Relaxed structures: Cmcm InVO4(001) on Cc BiScO3(010)

4 cells of InVO4(001) on 1 of BiScO3(010), with [110] along [100]; the film is strained by +1.5% and −4.6% in the plane and +0.9% along its normal. The learned potential PET-MAD placed the film on the substrate, for up to three pairs of terminations. DFT then relaxed up to 6 Å on each side of the interface, with the rest of the substrate held and the rest of the film rigid, and the same atoms of each slab alone.

The interface (28 Bi, 24 In, 180 O, 28 Sc and 24 V atoms), relaxed in r2SCAN+rVV10:
284
Lattice="9.8554 0 0 3.1643 9.5394 0 0 0 53.76" pbc="T T F"
O 7.744 7.409 6.573
O 2.59 7.514 6.623
O 6.696 0.191 6.907
O 5.26 9.184 6.937
O 3.398 2.335 7.369
Bi 7.872 9.281 7.42
Bi 4.428 7.354 7.461
O 6.529 4.521 7.621
Sc 11.245 8.618 7.761
Sc 7.896 6.057 7.948
Sc 1.803 1.287 8.02
Sc 4.739 3.571 8.087
Bi 7.828 2.641 8.164
O 9.546 0.689 8.262
Bi 11.278 4.926 8.285
O 10.018 6.947 8.359
O 9.033 4.473 8.764
O 3.651 4.884 9.099
O 5.853 2.31 9.164
O 1.302 2.957 9.28
O 3.156 7.679 9.353
O 7.553 7.339 9.514
O 2.153 0.262 9.731
O 10.587 9.199 9.779
Bi 9.796 0.09 10.323
O 8.321 2.323 10.327
O 11.109 5.437 10.406
Bi 9.661 7.333 10.471
Sc 9.81 3.663 10.735
Sc 6.537 1.275 10.826
Sc 3.261 6.061 10.772
Sc 6.406 8.463 10.858
Bi 3.117 2.504 11.102
O 4.633 0.48 11.214
Bi 6.526 4.78 11.2
O 5.16 6.797 11.25
O 1.119 2.531 12.039
O 3.684 4.45 12.028
O 8.568 4.82 12.006
O 6.078 2.873 12.083
O 7.661 7.643 12.416
O 6.986 0.05 12.493
O 2.702 7.301 12.46
O 5.266 9.22 12.471
Bi 4.948 0.025 13.347
O 3.53 2.054 13.298
O 6.171 5.288 13.3
Bi 4.718 7.301 13.364
Sc 1.598 1.283 13.706
Sc 4.845 3.665 13.668
Sc 8.108 6.053 13.689
Sc 11.355 8.434 13.726
Bi 8.063 2.531 14.031
Bi 1.602 4.795 14.048
O 9.517 0.518 14.094
O 10.04 6.824 14.097
O 6.047 2.531 14.935
O 8.611 4.45 14.924
O 3.641 4.82 14.902
O 1.151 2.873 14.979
O 2.733 7.643 15.312
O 2.059 0.05 15.389
O 7.629 7.301 15.355
O 10.193 9.22 15.367
Bi 0.02 0.025 16.242
O 8.457 2.054 16.193
O 11.099 5.288 16.196
Bi 9.646 7.301 16.259
Sc 6.526 1.283 16.602
Sc 9.773 3.665 16.564
Sc 3.18 6.053 16.584
Sc 6.427 8.434 16.622
Bi 3.136 2.531 16.927
Bi 6.53 4.795 16.944
O 4.589 0.518 16.99
O 5.112 6.824 16.993
O 1.119 2.531 17.831
O 3.684 4.45 17.819
O 8.568 4.82 17.797
O 6.078 2.873 17.875
O 7.661 7.643 18.207
O 6.986 0.05 18.285
O 2.702 7.301 18.251
O 5.266 9.22 18.262
Bi 4.948 0.025 19.138
O 3.53 2.054 19.089
O 6.171 5.288 19.092
Bi 4.718 7.301 19.155
Sc 1.598 1.283 19.497
Sc 4.845 3.665 19.46
Sc 8.108 6.053 19.48
Sc 11.355 8.434 19.518
Bi 8.063 2.531 19.823
Bi 1.602 4.795 19.839
O 9.517 0.518 19.886
O 10.04 6.824 19.888
O 6.047 2.531 20.726
O 8.611 4.45 20.715
O 3.641 4.82 20.693
O 1.151 2.873 20.77
O 10.125 9.293 21.12
O 5.244 9.479 21.111
O 7.568 7.253 21.168
O 2.599 7.582 21.177
O 8.429 2.086 22.048
O 11.053 5.232 22.025
Bi 9.716 7.386 22.033
Bi 0.059 0.114 22.062
Bi 6.612 4.821 22.166
Sc 3.108 6.017 22.331
Sc 6.422 8.415 22.388
Bi 3.347 2.386 22.584
Sc 9.849 3.555 22.561
Sc 6.597 1.324 22.657
O 5.075 6.658 22.8
O 4.632 0.375 22.869
O 1.256 1.905 23.034
O 5.6 3.215 23.171
O 8.318 4.836 23.447
O 3.26 4.352 23.692
O 10.176 9.048 23.825
O 5.095 9.17 23.96
O 7.177 7.506 24.205
O 2.644 6.954 24.268
O 3.45 1.944 24.822
O 10.16 3.25 24.774
Bi 5.007 7.287 24.842
O 6.423 1.699 24.9
Sc 1.371 1.401 24.99
Bi 8.28 9.505 25.022
Sc 8.056 5.894 25.139
Sc 5.089 3.269 25.19
Bi 2.089 4.925 25.306
Sc 11.434 8.369 25.253
O 9.494 0.407 25.445
O 6.176 5.08 25.39
O 9.679 7.174 25.661
Bi 8.661 2.57 26.28
O 3.795 4.577 26.435
O 8.684 4.725 26.709
O 0.882 2.346 27.17
O 11.879 7.351 27.209
O 5.677 2.753 27.257
In 5.444 5.508 27.343
O 6.976 7.077 27.305
In 10.058 6.098 27.415
V 1.4 2.973 28.721
O 4.427 6.833 28.699
V 2.876 7.695 28.717
O 7.924 2.278 28.753
V 6.316 2.91 28.804
O 10.999 4.759 28.773
V 7.624 7.739 28.786
O 7.603 9.416 28.754
O 2.978 2.503 28.944
O 12.84 9.347 28.917
O 9.28 7.125 29.015
O 6.233 4.667 29.069
O 10.426 2.384 30.035
O 5.546 2.211 30.097
O 11.938 7.123 30.057
O 6.863 7.255 30.176
In 3.78 1.136 30.381
In 8.769 1.137 30.377
In 5.301 5.926 30.54
In 10.294 5.902 30.533
O 3.653 4.664 30.756
O 8.605 4.68 30.758
O 10.256 9.443 30.751
O 5.265 9.465 30.756
O 4.694 0.087 32.101
O 9.609 0.097 32.12
O 3.068 2.347 32.117
O 8.015 2.359 32.093
V 2.936 4.098 32.145
V 7.866 4.114 32.136
O 4.586 7.142 32.149
O 9.569 7.14 32.141
V 4.516 8.916 32.13
V 9.467 8.913 32.114
O 6.245 4.825 32.156
O 11.172 4.809 32.155
O 3.692 4.66 33.515
O 8.62 4.66 33.515
O 5.274 9.429 33.515
O 10.202 9.429 33.515
In 3.776 1.153 33.786
In 8.704 1.153 33.786
In 5.358 5.923 33.786
In 10.286 5.923 33.786
O 5.447 2.412 34.056
O 10.374 2.412 34.056
O 7.029 7.182 34.056
O 11.956 7.182 34.056
O 2.879 2.208 35.457
O 7.807 2.208 35.457
V 1.266 2.923 35.457
V 6.194 2.923 35.457
O 6.082 4.686 35.457
O 11.01 4.686 35.457
O 4.462 6.978 35.457
O 9.389 6.978 35.457
V 2.848 7.693 35.457
V 7.776 7.693 35.457
O 7.665 9.456 35.457
O 12.592 9.456 35.457
O 5.447 2.412 36.857
O 10.374 2.412 36.857
O 7.029 7.181 36.857
O 11.957 7.181 36.857
In 3.777 1.153 37.128
In 8.705 1.153 37.128
In 5.359 5.922 37.128
In 10.287 5.922 37.128
O 3.689 4.662 37.399
O 8.617 4.662 37.399
O 5.271 9.432 37.399
O 10.199 9.432 37.399
O 4.676 0.101 38.8
O 9.603 0.101 38.8
O 3.052 2.388 38.798
O 7.979 2.388 38.798
V 2.941 4.152 38.799
V 7.869 4.152 38.799
O 6.258 4.87 38.8
O 11.185 4.87 38.8
O 4.634 7.158 38.798
O 9.562 7.158 38.798
V 4.523 8.921 38.799
V 9.451 8.921 38.799
O 3.692 4.66 40.199
O 8.62 4.66 40.199
O 5.274 9.429 40.199
O 10.202 9.429 40.199
In 3.776 1.153 40.47
In 8.704 1.153 40.47
In 5.358 5.923 40.47
In 10.286 5.923 40.47
O 5.447 2.412 40.74
O 10.374 2.412 40.74
O 7.029 7.182 40.74
O 11.956 7.182 40.74
O 2.845 2.223 42.077
O 7.773 2.223 42.077
V 1.235 2.973 42.128
V 6.163 2.973 42.128
V 2.861 7.678 42.135
V 7.788 7.678 42.135
O 7.685 9.449 42.103
O 12.613 9.449 42.103
O 6.057 4.733 42.201
O 10.985 4.733 42.201
O 4.455 6.957 42.188
O 9.383 6.957 42.188
O 5.368 2.388 43.453
O 10.296 2.388 43.453
O 7.034 7.199 43.538
O 11.962 7.199 43.538
In 3.731 1.103 43.671
In 8.659 1.103 43.671
In 5.407 5.994 44.007
In 10.335 5.994 44.007
O 5.261 9.394 44.173
O 10.189 9.394 44.173
O 3.902 4.672 44.445
O 8.83 4.672 44.445
O 2.628 2.367 45.002
O 7.556 2.367 45.002
O 4.657 0.324 45.534
O 9.585 0.324 45.534
O 4.442 7.313 45.493
O 9.37 7.313 45.493
V 2.911 4.003 45.588
V 7.838 4.003 45.588
O 6.435 4.9 45.585
O 11.363 4.9 45.585
V 4.48 8.977 45.573
V 9.408 8.977 45.573
In 3.459 1.475 46.788
In 8.386 1.475 46.788
O 2.089 0.014 47.04
O 7.017 0.014 47.04
O 3.607 3.449 47.173
O 8.535 3.449 47.173

The strained slab of Cmcm InVO4(001) alone (24 In, 96 O and 24 V atoms), relaxed in r2SCAN+rVV10:
144
Lattice="9.8554 0 0 3.1643 9.5394 0 0 0 33.6" pbc="T T F"
O 5.54 3.597 6.763
O 10.468 3.597 6.763
O 7.021 7.067 6.922
O 11.949 7.067 6.922
In 5.658 5.59 7.136
In 10.586 5.591 7.136
O 2.703 2.171 8.358
O 7.631 2.171 8.358
V 1.294 3.063 8.354
V 6.222 3.063 8.354
O 4.476 6.755 8.404
O 9.403 6.755 8.403
V 2.892 7.646 8.37
V 7.819 7.646 8.37
O 7.856 9.312 8.447
O 12.784 9.312 8.448
O 1.569 4.705 8.918
O 6.497 4.705 8.918
O 5.248 2.392 9.514
O 10.175 2.392 9.514
O 7.043 7.212 9.766
O 11.97 7.212 9.765
In 3.725 1.078 9.946
In 8.653 1.079 9.946
In 5.4 5.968 10.26
In 10.328 5.968 10.259
O 5.261 9.403 10.389
O 10.189 9.403 10.389
O 3.761 4.681 10.469
O 8.689 4.681 10.469
O 4.675 0.106 11.748
O 9.602 0.106 11.748
O 3.067 2.337 11.736
O 7.995 2.337 11.736
V 2.966 4.098 11.799
V 7.894 4.098 11.799
O 6.286 4.846 11.85
O 11.214 4.846 11.85
O 4.598 7.154 11.827
O 9.526 7.154 11.827
V 4.505 8.924 11.795
V 9.433 8.924 11.795
O 3.691 4.656 13.185
O 8.618 4.656 13.185
O 5.273 9.426 13.185
O 10.201 9.426 13.185
In 3.775 1.15 13.456
In 8.703 1.15 13.456
In 5.357 5.92 13.456
In 10.285 5.92 13.456
O 5.445 2.408 13.725
O 10.373 2.408 13.725
O 7.028 7.178 13.725
O 11.955 7.178 13.725
O 2.878 2.204 15.126
O 7.806 2.204 15.126
V 1.265 2.92 15.127
V 6.192 2.92 15.127
O 6.081 4.683 15.127
O 11.009 4.683 15.127
O 4.46 6.974 15.126
O 9.388 6.974 15.126
V 2.847 7.689 15.127
V 7.775 7.689 15.127
O 7.663 9.453 15.127
O 12.591 9.453 15.127
O 5.446 2.408 16.527
O 10.373 2.408 16.527
O 7.028 7.178 16.527
O 11.955 7.178 16.527
In 3.776 1.149 16.798
In 8.704 1.149 16.798
In 5.358 5.919 16.798
In 10.286 5.919 16.798
O 3.688 4.659 17.068
O 8.616 4.659 17.068
O 5.27 9.428 17.068
O 10.198 9.428 17.068
O 4.675 0.097 18.469
O 9.602 0.097 18.469
O 3.051 2.385 18.467
O 7.978 2.385 18.467
V 2.94 4.148 18.468
V 7.868 4.148 18.468
O 6.257 4.867 18.469
O 11.184 4.867 18.469
O 4.633 7.154 18.467
O 9.56 7.154 18.467
V 4.522 8.918 18.468
V 9.45 8.918 18.468
O 3.691 4.656 19.869
O 8.618 4.656 19.869
O 5.273 9.426 19.869
O 10.201 9.426 19.869
In 3.775 1.15 20.14
In 8.703 1.15 20.14
In 5.357 5.92 20.14
In 10.285 5.92 20.14
O 5.445 2.408 20.409
O 10.373 2.408 20.409
O 7.028 7.178 20.409
O 11.955 7.178 20.409
O 2.844 2.219 21.747
O 7.772 2.219 21.747
V 1.234 2.969 21.797
V 6.162 2.969 21.797
V 2.86 7.675 21.805
V 7.787 7.675 21.805
O 7.684 9.445 21.773
O 12.612 9.445 21.773
O 6.056 4.73 21.87
O 10.983 4.73 21.87
O 4.454 6.953 21.857
O 9.382 6.953 21.857
O 5.367 2.385 23.122
O 10.295 2.385 23.122
O 7.033 7.195 23.208
O 11.961 7.195 23.208
In 3.73 1.1 23.341
In 8.658 1.1 23.341
In 5.406 5.99 23.676
In 10.334 5.99 23.676
O 5.26 9.39 23.842
O 10.188 9.39 23.842
O 3.901 4.669 24.114
O 8.829 4.669 24.114
O 2.627 2.363 24.671
O 7.555 2.363 24.671
O 4.656 0.32 25.204
O 9.584 0.32 25.204
O 4.441 7.309 25.163
O 9.369 7.309 25.163
V 4.479 8.973 25.243
V 9.407 8.973 25.243
V 2.91 4 25.257
V 7.837 4 25.257
O 6.434 4.896 25.254
O 11.362 4.896 25.254
In 3.458 1.471 26.457
In 8.385 1.471 26.457
O 2.088 0.011 26.71
O 7.016 0.011 26.71
O 3.606 3.445 26.843
O 8.534 3.445 26.843
